Relaxed point defects in Sr2GaSbO6 (I4/m)

Each is one defect in a periodic cell, named by the atoms that it adds and removes. Nearby atoms may have rearranged, and its site needn't be the most stable one. Unless it was free, the lattice is the bulk crystal's, which may come from another functional.

Na in place of one Sr atom (Ga6NaO36Sb6Sr11, charge -1), loosely relaxed in r2SCAN:
60
Lattice="8.3008 -2.7669 -3.9822 2.7669 8.3008 -3.9822 8.3008 2.7669 3.9822" pbc="T T T"
Sr 11.071 2.771 -5.965
O 11.066 5.445 -5.963
Sr 8.324 5.542 -5.969
Sr 13.829 5.552 -5.974
Ga 8.306 -2.74 -3.959
Sb 11.045 -0.001 -3.962
O 7.09 1.214 -4.041
O 9.908 1.609 -3.998
Ga 8.309 2.746 -3.962
Ga 13.828 2.763 -3.977
O 6.723 3.962 -3.98
O 12.251 3.95 -3.965
O 15.027 4.343 -3.969
O 9.488 4.352 -3.963
Sb 5.539 5.539 -3.985
Sb 11.071 5.55 -3.996
O 7.124 6.721 -3.988
O 12.687 6.683 -3.952
O 4.361 7.124 -3.989
O 9.892 7.119 -3.988
O 15.422 7.116 -3.969
O 9.463 -1.165 -3.928
O 5.512 0.013 -2.002
Na 8.277 0.032 -1.976
O 11.159 0.009 -1.996
Sr 13.823 0.003 -1.994
O 2.735 2.743 -1.975
Sr 5.54 2.747 -1.988
O 13.807 2.75 -1.979
O 8.272 2.809 -1.983
Sr 11.063 2.757 -1.989
Sr 16.6 2.757 -1.976
O 5.542 5.548 -2.001
Sr 8.304 5.53 -1.99
O 11.068 5.542 -2.001
Sr 13.847 5.517 -1.973
O 16.626 5.553 -2
O 8.289 8.291 -1.98
Sr 11.073 8.306 -2.012
O 13.826 8.304 -1.982
Ga 5.558 0.002 -0.018
Ga 11.049 0 -0.023
O 3.941 1.18 -0.012
O 9.486 1.18 -0.017
O 15.002 1.163 -0.035
O 6.696 1.598 0.035
O 12.258 1.581 0.017
Sb 8.298 2.744 -0.013
Sb 13.852 2.763 0.011
O 4.342 3.948 -0.038
O 9.873 3.95 -0.017
O 7.112 4.341 0.017
O 12.636 4.337 0.009
Ga 11.065 5.528 -0.001
O 9.486 6.716 0.007
O 12.256 7.114 0.01
Sb 8.305 8.303 0.002
O 9.891 9.483 -0.027
O 8.33 2.772 1.978
Sr 11.074 2.763 1.974

Na in place of one Sr atom (Ga6NaO36Sb6Sr11, charge +1), loosely relaxed in r2SCAN:
60
Lattice="8.3008 -2.7669 -3.9822 2.7669 8.3008 -3.9822 8.3008 2.7669 3.9822" pbc="T T T"
O 11.054 5.373 -6.036
Sr 8.298 5.539 -5.952
O 9.964 1.611 -4.101
O 4.339 7.177 -4.051
O 7.106 1.214 -4.016
Ga 8.317 2.743 -3.991
O 12.262 3.946 -3.998
O 6.742 3.983 -3.975
O 9.508 4.319 -3.996
O 15.027 4.308 -3.953
Sb 5.522 5.542 -3.988
Sb 11.077 5.538 -4.049
O 12.671 6.692 -3.987
O 7.077 6.75 -4.003
O 9.855 7.077 -4.048
O 15.404 7.103 -4.041
Ga 13.797 8.268 -3.911
O 9.897 -0.738 -2.714
Sr 8.313 5.506 -2.051
Sr 2.745 5.577 -2.053
Sr 11.036 8.221 -2.06
O 5.463 0.012 -2.023
O 11.013 0.056 -1.992
O 2.58 2.601 -2.002
Sr 5.645 2.737 -2.049
O 8.313 2.726 -1.998
O 13.86 2.735 -1.995
Sr 11.051 2.823 -2.026
O 11.072 5.55 -2.046
Sr 13.842 5.513 -1.977
O 5.506 5.562 -2.022
O 16.611 5.561 -2.04
Sr 5.557 8.222 -1.982
O 8.255 8.261 -2.018
O 13.863 8.265 -1.974
Na 8.011 0.157 -1.825
O 12.298 1.51 -0.109
Sb 2.854 2.856 -0.117
O 9.886 3.948 -0.087
O 7.12 4.33 -0.063
Ga 11.051 5.518 -0.068
O 9.851 9.434 -0.128
Ga 5.532 -0.011 -0.025
O 3.882 1.212 -0.001
O 15.118 1.207 0.009
Sb 8.317 2.76 -0.016
Sb 13.867 2.755 -0.016
O 4.426 3.934 -0.025
O 12.63 4.319 -0.022
Ga 5.54 5.544 -0.024
O 9.485 6.719 -0.039
O 12.25 7.102 0.011
Sb 8.27 8.28 -0.038
Ga 10.958 10.926 -0.015
O 9.513 1.209 0.112
O 6.727 1.574 0.06
Sr 11.101 2.71 1.878
Sr 8.224 5.585 1.892
Sr 5.594 2.771 2.002
O 8.374 2.958 2.022
